Relaxed surfaces of RhZnSb (Fm-3m)

Miller indices refer to the conventional cell with roughly a = 12.1 Å. A slab's termination, or an adsorbate's site, needn't be the most stable one. Unless it was free, the lattice is the bulk crystal's, which may come from another functional.

A (111) slab (16 Rh, 16 Sb and 16 Zn atoms), relaxed in RPBE with the first 28 atoms held:
48
Lattice="8.7429 0 0 -4.3715 7.5716 0 0 0 28.6171" pbc="T T F"
Zn 0 0 10.739
Zn 4.371 0 10.739
Zn -2.186 3.786 10.739
Zn 2.186 3.786 10.739
Rh 0 2.495 11.621
Rh -2.211 6.324 11.621
Rh 2.211 6.324 11.621
Sb 0 5.048 12.524
Sb 2.278 1.315 12.6
Sb 6.464 1.315 12.6
Sb 4.371 4.941 12.6
Rh 0 0 13.385
Zn 0 2.524 14.309
Zn 4.371 2.524 14.309
Zn -2.186 6.31 14.309
Zn 2.186 6.31 14.309
Rh 0 5.048 15.232
Sb 4.371 0.107 16.018
Sb 2.278 3.732 16.018
Sb 6.464 3.732 16.018
Sb 0 0 16.093
Rh 0 2.553 16.996
Rh -2.161 6.295 16.996
Rh 2.161 6.295 16.996
Zn 2.186 1.262 17.878
Zn 6.557 1.262 17.878
Zn 0 5.048 17.878
Zn 4.371 5.048 17.878
Zn 2.216 1.253 7.274
Zn 6.527 1.253 7.274
Rh 0 0.139 8.165
Sb 4.371 2.555 8.776
Sb -2.203 6.23 8.83
Sb 2.203 6.23 8.83
Sb 0 2.669 8.909
Rh 2.183 1.273 9.937
Rh 6.559 1.273 9.937
Rh 4.371 5.046 9.898
Rh 4.371 0.002 18.65
Rh 2.197 3.786 18.722
Rh 6.546 3.786 18.722
Sb 4.371 2.54 19.747
Sb -2.247 6.27 19.738
Sb 2.247 6.27 19.738
Sb 0 2.647 19.819
Rh 0 5.212 20.433
Zn 0 0.105 20.538
Zn 4.371 0.142 21.298

A (111) slab with H added as an adsorbate (1 H, 16 Rh, 16 Sb and 16 Zn atoms), relaxed in RPBE with the first 38 atoms held:
49
Lattice="8.7429 0 0 -4.3715 7.5716 0 0 0 28.6171" pbc="T T F"
Zn 2.216 1.253 6.024
Zn 6.527 1.253 6.024
Rh 0 0.139 6.915
Sb 4.371 2.555 7.526
Sb -2.203 6.23 7.58
Sb 2.203 6.23 7.58
Sb 0 2.669 7.659
Rh 4.371 5.046 8.648
Rh 2.183 1.273 8.687
Rh 6.559 1.273 8.687
Zn 0 0 9.489
Zn 4.371 0 9.489
Zn -2.186 3.786 9.489
Zn 2.186 3.786 9.489
Rh 0 2.495 10.371
Rh -2.211 6.324 10.371
Rh 2.211 6.324 10.371
Sb 2.278 1.315 11.35
Sb 6.464 1.315 11.35
Sb 4.371 4.941 11.35
Sb 0 5.048 11.274
Rh 0 0 12.135
Zn 0 2.524 13.059
Zn 4.371 2.524 13.059
Zn -2.186 6.31 13.059
Zn 2.186 6.31 13.059
Rh 0 5.048 13.982
Sb 0 0 14.843
Sb 4.371 0.107 14.768
Sb 2.278 3.732 14.768
Sb 6.464 3.732 14.768
Rh 0 2.553 15.746
Rh -2.161 6.295 15.746
Rh 2.161 6.295 15.746
Zn 2.186 1.262 16.628
Zn 6.557 1.262 16.628
Zn 0 5.048 16.628
Zn 4.371 5.048 16.628
Rh 4.371 0 17.513
Rh 2.195 3.771 17.454
Rh 6.548 3.771 17.454
Sb 4.371 2.546 18.379
Sb 0 2.588 18.535
Sb -2.233 6.251 18.496
Sb 2.233 6.251 18.496
Rh 0 5.126 19.131
Zn 0 0.057 19.231
Zn 4.371 0.064 20.132
H 4.371 0.598 21.588

A (111) slab with H added as an adsorbate (1 H, 16 Rh, 16 Sb and 16 Zn atoms), relaxed in RPBE with the first 38 atoms held:
49
Lattice="8.7429 0 0 -4.3715 7.5716 0 0 0 28.6171" pbc="T T F"
Zn 4.371 0.142 6.069
Zn 0 0.105 6.83
Rh 0 5.212 6.934
Sb 0 2.647 7.548
Sb 4.371 2.54 7.62
Sb -2.247 6.27 7.629
Sb 2.247 6.27 7.629
Rh 2.197 3.786 8.646
Rh 6.546 3.786 8.646
Rh 4.371 0.002 8.717
Zn 2.186 1.262 9.489
Zn 6.557 1.262 9.489
Zn 0 5.048 9.489
Zn 4.371 5.048 9.489
Rh 0 2.553 10.371
Rh -2.161 6.295 10.371
Rh 2.161 6.295 10.371
Sb 0 0 11.274
Sb 4.371 0.107 11.35
Sb 2.278 3.732 11.35
Sb 6.464 3.732 11.35
Rh 0 5.048 12.135
Zn 0 2.524 13.059
Zn 4.371 2.524 13.059
Zn -2.186 6.31 13.059
Zn 2.186 6.31 13.059
Rh 0 0 13.982
Sb 2.278 1.315 14.768
Sb 6.464 1.315 14.768
Sb 4.371 4.941 14.768
Sb 0 5.048 14.843
Rh 0 2.495 15.746
Rh -2.211 6.324 15.746
Rh 2.211 6.324 15.746
Zn 0 0 16.628
Zn 4.371 0 16.628
Zn -2.186 3.786 16.628
Zn 2.186 3.786 16.628
Rh 6.539 1.27 17.418
Rh 2.19 1.261 17.539
Rh 4.361 5.037 17.457
Sb 4.373 2.565 18.502
Sb 0.025 2.658 18.477
Sb 2.158 6.186 18.513
Sb -2.214 6.238 18.557
Rh 8.685 0.091 19.129
Zn 6.538 1.236 20.058
Zn 2.161 1.228 20.195
H 2.679 1.478 21.637

A (111) slab with H added as an adsorbate (1 H, 16 Rh, 16 Sb and 16 Zn atoms), relaxed in RPBE with the first 38 atoms held:
49
Lattice="8.7429 0 0 -4.3715 7.5716 0 0 0 28.6171" pbc="T T F"
Zn 2.216 1.253 6.024
Zn 6.527 1.253 6.024
Rh 0 0.139 6.915
Sb 4.371 2.555 7.526
Sb -2.203 6.23 7.58
Sb 2.203 6.23 7.58
Sb 0 2.669 7.659
Rh 4.371 5.046 8.648
Rh 2.183 1.273 8.687
Rh 6.559 1.273 8.687
Zn 0 0 9.489
Zn 4.371 0 9.489
Zn -2.186 3.786 9.489
Zn 2.186 3.786 9.489
Rh 0 2.495 10.371
Rh -2.211 6.324 10.371
Rh 2.211 6.324 10.371
Sb 2.278 1.315 11.35
Sb 6.464 1.315 11.35
Sb 4.371 4.941 11.35
Sb 0 5.048 11.274
Rh 0 0 12.135
Zn 0 2.524 13.059
Zn 4.371 2.524 13.059
Zn -2.186 6.31 13.059
Zn 2.186 6.31 13.059
Rh 0 5.048 13.982
Sb 0 0 14.843
Sb 4.371 0.107 14.768
Sb 2.278 3.732 14.768
Sb 6.464 3.732 14.768
Rh 0 2.553 15.746
Rh -2.161 6.295 15.746
Rh 2.161 6.295 15.746
Zn 2.186 1.262 16.628
Zn 6.557 1.262 16.628
Zn 0 5.048 16.628
Zn 4.371 5.048 16.628
Rh -0.002 7.547 17.392
Rh 2.202 3.794 17.459
Rh 6.541 3.796 17.459
Sb 4.372 2.518 18.519
Sb -2.238 6.286 18.5
Sb 2.228 6.285 18.498
Sb 0 2.732 18.605
Zn -0.005 0.155 19.267
Rh -0.006 5.272 19.33
Zn 4.363 0.185 20.08
H -0.01 4.676 20.818
